Relaxed structures from a DFT study of NbI3 (P63/mcm)

They can include metastable forms and reference structures, such as a clean host or a free molecule. Learned potentials proposed many of the starting structures, and made any amorphous part.

A crystal (NbI3), relaxed in rev-vdW-DF2:
{"group": "P6_3/mcm", "cell": {"a": 7.272, "c": 6.045}, "sites": [["I", "6g", 0, 0.3312, 0.75], ["Nb", "2b", 0, 0, 0]]}

A crystal (NbI3), relaxed in rev-vdW-DF2:
{"group": "P6_3/mcm", "cell": {"a": 7.222, "c": 6.269}, "sites": [["I", "6g", 0, 0.3282, 0.75], ["Nb", "2b", 0, 0, 0]]}
